Relaxed structures from a DFT study of a free-standing (011) film of 8 cation layers cut from monoclinic (P21/c) ZrO2; at -3% biaxial strain, bare

They can include metastable forms, forms that only their symmetry keeps from distorting, and reference structures, such as a clean host or a free molecule. Many lattices were held, and may come from another functional. Learned potentials proposed many of the starting structures, and made any amorphous part.

A bulk crystal (ZrO2), relaxed in r2SCAN+rVV10 with the lattice of the film's plane held:
{"group": "P-1", "cell": {"a": 4.976, "b": 5.207, "c": 5.263, "alpha": 92.82, "beta": 90.62, "gamma": 98.37}, "sites": [["O", "2i", 0.0863, 0.3169, 0.635], ["O", "2i", 0.0867, 0.8175, 0.8632], ["O", "2i", 0.4416, 0.9846, 0.2613], ["O", "2i", 0.4438, 0.4842, 0.2387], ["Zr", "2i", 0.2744, 0.2113, 0.9556], ["Zr", "2i", 0.2814, 0.7124, 0.537]]}

A film (32 O and 16 Zr atoms), relaxed in r2SCAN+rVV10:
48
Lattice="4.9758 0 0 0.8148 7.1729 0 0 0 28.7" pbc="T T F"
O 1.567 2.945 7.013
O 3.754 0.529 7.552
O 1.891 6.452 7.71
Zr 2.01 1.185 7.963
Zr 2.368 4.476 7.97
O 4.326 4.813 8.339
O 2.905 2.742 9.181
Zr 5.248 6.678 9.175
O 0.47 1.408 9.542
O 1.368 4.835 9.748
Zr 4.721 3.326 9.803
O 2.631 0.063 9.895
O 3.828 4.257 11.327
Zr 1.684 1.038 11.43
O 0.909 6.749 11.38
O 1.014 3.037 11.564
Zr 1.997 4.965 11.832
O 3.457 1.634 12.242
O 3.089 6.525 12.649
Zr 4.501 3.182 13.172
O 5.499 5.084 13.401
Zr 4.897 7.082 13.389
O 0.674 1.385 13.497
O 2.688 3.902 13.692
O 3.111 0.733 15.012
O 5.125 3.25 15.207
Zr 1.717 4.727 15.315
O 1.114 6.724 15.302
Zr 1.299 1.453 15.532
O 3.525 5.283 16.054
O 2.342 3.001 16.461
Zr 4.615 6.843 16.871
O 4.784 1.598 17.14
Zr 4.117 3.597 17.273
O 0.729 5.06 17.324
O 1.97 0.378 17.377
O 3.167 4.57 18.808
Zr 1.075 1.308 18.901
O 5.243 6.972 18.956
O 5.328 3.227 19.16
O 2.891 1.892 19.523
Zr 1.364 5.13 19.529
O 2.286 6.994 20.365
Zr 3.428 0.158 20.733
Zr 3.788 3.45 20.739
O 4.722 5.355 20.993
O 2.045 4.106 21.152
O 4.236 1.688 21.687
